Relaxed point defects in Mo3Si (Pm-3n)

Each is one defect in a periodic cell, named by the atoms that it adds and removes. Nearby atoms may have rearranged, and its site needn't be the most stable one. Unless it was free, the lattice is the bulk crystal's, which may come from another functional.

One interstitial H atom (HMo6Si2), relaxed in r2SCAN with the lattice free:
9
Lattice="4.9301 0 0 4.9301 4.9451 0 4.9301 0 4.9301" pbc="T T T"
Si 4.935 0.017 0
Mo 2.47 1.235 0
Mo 7.4 3.707 0
Mo 4.935 2.531 1.205
H 4.935 1.235 2.465
Si 7.4 2.453 2.465
Mo 8.605 4.884 2.465
Mo 11.124 4.884 2.465
Mo 9.865 2.531 3.724
